Relaxed structures: Fm-3m Al(111) on Pnma P2O5(100)

10 cells of Al(111) on 2 of P2O5(100), with [1-21] along [010]; the film is strained by +0.9% and +0.3% in the plane and −0.3% along its normal. The learned potential PET-MAD placed the film on the substrate, for up to three pairs of terminations. DFT then relaxed up to 6 Å on each side of the interface, with the rest of the substrate held and the rest of the film rigid, and the same atoms of each slab alone.

The interface (Al60O80P32), relaxed in r2SCAN+rVV10:
172
Lattice="4.8876 0 0 0 14.1895 0 0 0 46.08" pbc="T T F"
O 3.651 6.561 6.667
O 3.651 13.655 6.667
P 3.666 5.934 7.96
P 3.666 13.029 7.96
O 0.006 4.971 8.242
O 0.006 12.065 8.242
O 2.451 4.96 8.259
O 2.451 12.054 8.259
O 3.665 2.228 8.367
O 3.665 9.322 8.367
P 1.223 4.912 9.249
O 3.667 6.874 9.244
P 1.223 12.006 9.249
O 3.667 13.969 9.244
P 3.665 1.339 9.503
P 3.665 8.433 9.503
O 1.217 3.374 9.601
O 1.217 10.468 9.601
O 1.219 5.878 10.324
O 1.219 12.973 10.324
O 0.008 1.429 10.493
O 2.433 1.428 10.492
O 0.008 8.523 10.493
O 2.433 8.523 10.492
P 1.22 2.371 10.811
P 1.22 9.466 10.811
O 3.665 4.155 11.161
O 3.665 11.25 11.161
O 1.221 2.894 12.168
O 1.221 9.989 12.168
P 3.666 4.648 12.53
P 3.666 11.743 12.53
O 2.451 5.58 12.878
O 4.88 5.58 12.878
O 2.451 12.675 12.878
O 4.88 12.675 12.878
O 3.666 1.127 12.961
O 3.666 8.222 12.961
O 3.666 3.616 13.709
O 3.666 10.711 13.709
P 1.222 5.626 13.858
P 1.222 12.721 13.858
P 3.666 2.079 14.042
P 3.666 9.174 14.042
O 1.222 0.068 14.191
O 1.222 7.163 14.191
O 1.222 4.675 14.939
O 1.222 11.77 14.939
O 0.007 2.032 15.022
O 2.437 2.032 15.022
O 0.007 9.127 15.022
O 2.437 9.127 15.022
P 1.222 1.107 15.363
P 1.222 8.202 15.363
O 3.666 6.475 15.691
O 3.666 13.57 15.691
O 1.222 0.62 16.732
O 1.222 7.714 16.732
P 3.666 5.988 17.06
P 3.666 13.082 17.06
O 2.451 5.062 17.401
O 4.88 5.062 17.401
O 2.451 12.157 17.401
O 4.88 12.157 17.401
O 3.666 2.42 17.484
O 3.666 9.515 17.484
O 3.666 7.026 18.232
O 3.666 14.121 18.232
P 1.222 5.016 18.381
P 1.222 12.111 18.381
P 3.666 1.468 18.565
P 3.666 8.563 18.565
O 1.222 3.479 18.714
O 1.222 10.574 18.714
O 0.007 1.515 19.545
O 2.437 1.515 19.545
O 1.222 5.967 19.462
O 0.007 8.61 19.545
O 2.437 8.61 19.545
O 1.222 13.062 19.462
P 1.222 2.446 19.895
P 1.222 9.541 19.894
O 3.664 4.166 20.246
O 3.665 11.263 20.227
O 1.221 2.939 21.264
O 1.218 10.037 21.262
P 3.661 4.696 21.602
P 3.662 11.796 21.581
O 2.45 5.643 21.914
O 4.872 5.643 21.915
O 2.451 12.743 21.894
O 4.872 12.744 21.894
O 3.66 1.206 22.093
O 3.659 8.301 22.083
O 3.659 3.702 22.821
O 3.659 10.804 22.8
P 1.218 5.741 22.9
P 1.218 12.836 22.878
O 1.219 0.211 23.118
O 1.219 7.307 23.136
P 3.661 2.164 23.175
P 3.661 9.269 23.157
O 1.218 4.857 24.041
O 1.22 11.948 24.017
O 2.442 2.099 24.176
O 4.887 2.105 24.169
O 2.439 9.211 24.155
O 4.886 9.218 24.151
P 1.217 1.123 24.424
P 1.216 8.243 24.425
O 1.213 0.428 25.685
O 1.215 7.579 25.702
Al 3.667 4.087 28.532
Al 3.666 9.758 28.541
Al 1.222 11.184 28.532
Al 3.664 12.608 28.543
Al 3.664 1.251 28.565
Al 1.224 2.671 28.563
Al 1.223 5.506 28.559
Al 3.664 6.923 28.567
Al 1.222 8.342 28.564
Al 1.221 14.021 28.561
Al 0.412 1.25 30.884
Al 2.859 2.672 30.875
Al 0.412 4.089 30.872
Al 2.858 5.506 30.876
Al 0.412 6.926 30.885
Al 2.856 8.349 30.881
Al 0.412 9.767 30.871
Al 2.855 11.183 30.865
Al 0.411 12.6 30.874
Al 2.856 14.018 30.881
Al 2.041 1.25 33.169
Al 4.485 2.669 33.169
Al 2.041 4.088 33.169
Al 4.485 5.507 33.169
Al 2.041 6.926 33.169
Al 4.485 8.345 33.169
Al 2.041 9.764 33.169
Al 4.485 11.183 33.169
Al 2.041 12.602 33.169
Al 4.485 14.021 33.169
Al 3.67 1.25 35.458
Al 1.226 2.669 35.458
Al 3.67 4.088 35.458
Al 1.226 5.507 35.458
Al 3.67 6.926 35.458
Al 1.226 8.345 35.458
Al 3.67 9.764 35.458
Al 1.226 11.183 35.458
Al 3.67 12.602 35.458
Al 1.226 14.021 35.458
Al 0.42 1.246 37.744
Al 2.864 2.665 37.744
Al 0.42 4.084 37.744
Al 2.864 5.503 37.744
Al 0.42 6.922 37.744
Al 2.864 8.341 37.744
Al 0.42 9.759 37.744
Al 2.864 11.178 37.744
Al 0.42 12.597 37.744
Al 2.864 14.016 37.744
Al 2.053 1.24 40.054
Al 4.497 2.659 40.054
Al 2.053 4.078 40.054
Al 4.497 5.497 40.054
Al 2.053 6.916 40.054
Al 4.497 8.335 40.054
Al 2.053 9.754 40.054
Al 4.497 11.173 40.054
Al 2.053 12.591 40.054
Al 4.497 14.01 40.054

The strained slab of Fm-3m Al(111) alone (Al60), relaxed in r2SCAN+rVV10:
60
Lattice="4.8876 0 0 0 14.1895 0 0 0 25.6" pbc="T T F"
Al 3.656 1.264 7.06
Al 1.212 2.683 7.06
Al 3.656 4.102 7.06
Al 1.212 5.521 7.06
Al 3.656 6.94 7.06
Al 1.212 8.359 7.06
Al 3.656 9.778 7.06
Al 1.212 11.197 7.06
Al 3.656 12.616 7.06
Al 1.212 14.035 7.061
Al 0.405 1.26 9.37
Al 2.849 2.679 9.37
Al 0.405 4.098 9.37
Al 2.849 5.517 9.37
Al 0.405 6.936 9.37
Al 2.849 8.355 9.37
Al 0.405 9.774 9.37
Al 2.849 11.192 9.37
Al 0.405 12.611 9.37
Al 2.849 14.03 9.37
Al 2.036 1.261 11.655
Al 4.48 2.68 11.655
Al 2.036 4.099 11.655
Al 4.48 5.518 11.655
Al 2.036 6.937 11.655
Al 4.48 8.355 11.655
Al 2.036 9.774 11.655
Al 4.48 11.193 11.655
Al 2.036 12.612 11.655
Al 4.48 14.031 11.655
Al 3.665 1.261 13.944
Al 1.222 2.68 13.944
Al 3.665 4.099 13.944
Al 1.222 5.518 13.944
Al 3.665 6.937 13.944
Al 1.222 8.355 13.944
Al 3.665 9.774 13.944
Al 1.222 11.193 13.944
Al 3.665 12.612 13.944
Al 1.222 14.031 13.944
Al 0.415 1.256 16.23
Al 2.859 2.675 16.23
Al 0.415 4.094 16.23
Al 2.859 5.513 16.23
Al 0.415 6.932 16.23
Al 2.859 8.351 16.23
Al 0.415 9.77 16.23
Al 2.859 11.189 16.23
Al 0.415 12.608 16.23
Al 2.859 14.027 16.23
Al 2.048 1.25 18.54
Al 4.492 2.669 18.54
Al 2.048 4.088 18.54
Al 4.492 5.507 18.54
Al 2.048 6.926 18.54
Al 4.492 8.345 18.54
Al 2.048 9.764 18.54
Al 4.492 11.183 18.54
Al 2.048 12.602 18.54
Al 4.492 14.021 18.54
